Relaxed crystal structures

Nb2CS2 (P-3m1), relaxed in vdW-DF-cx:
{"group": "P-3m1", "cell": {"a": 3.254, "c": 8.559}, "sites": [["Nb", "2d", "1/3", "2/3", 0.139], ["C", "1a", 0, 0, 0], ["S", "2d", "1/3", "2/3", 0.6695]]}

Ta2CS2 (P-3m1), relaxed in vdW-DF-cx:
{"group": "P-3m1", "cell": {"a": 3.255, "c": 8.56}, "sites": [["Ta", "2d", "1/3", "2/3", 0.1381], ["C", "1a", 0, 0, 0], ["S", "2d", "1/3", "2/3", 0.6719]]}

Nb2CSe2 (P-3m1), relaxed in vdW-DF-cx:
{"group": "P-3m1", "cell": {"a": 3.297, "c": 8.991}, "sites": [["Nb", "2d", "1/3", "2/3", 0.129], ["C", "1a", 0, 0, 0], ["Se", "2d", "1/3", "2/3", 0.6697]]}

Ta2CSe2 (P-3m1), relaxed in vdW-DF-cx:
{"group": "P-3m1", "cell": {"a": 3.301, "c": 8.971}, "sites": [["Ta", "2d", "1/3", "2/3", 0.1283], ["C", "1a", 0, 0, 0], ["Se", "2d", "1/3", "2/3", 0.6717]]}

Ta2CTe2 (P-3m1), relaxed in vdW-DF-cx:
{"group": "P-3m1", "cell": {"a": 3.395, "c": 9.618}, "sites": [["Ta", "2d", "1/3", "2/3", 0.1148], ["C", "1a", 0, 0, 0], ["Te", "2d", "1/3", "2/3", 0.6747]]}

Ta2CTe2 (P-3m1), relaxed in LDA:
{"group": "P-3m1", "cell": {"a": 3.365, "c": 9.525}, "sites": [["Ta", "2d", "1/3", "2/3", 0.1147], ["C", "1a", 0, 0, 0], ["Te", "2d", "1/3", "2/3", 0.6747]]}

Ta2CTe2 (P3m1), relaxed in vdW-DF-cx:
{"group": "P3m1", "cell": {"a": 3.389, "c": 9.695}, "sites": [["Ta", "1a", 0, 0, 0], ["Ta", "1b", "1/3", "2/3", 0.232], ["C", "1c", "2/3", "1/3", 0.1214], ["Te", "1a", 0, 0, 0.439], ["Te", "1c", "2/3", "1/3", 0.7925]]}

Ta2CSe2 (P3m1), relaxed in vdW-DF-cx:
{"group": "P3m1", "cell": {"a": 3.292, "c": 8.981}, "sites": [["Ta", "1a", 0, 0, 0], ["Ta", "1b", "1/3", "2/3", 0.2602], ["C", "1c", "2/3", "1/3", 0.1357], ["Se", "1a", 0, 0, 0.4589], ["Se", "1c", "2/3", "1/3", 0.801]]}
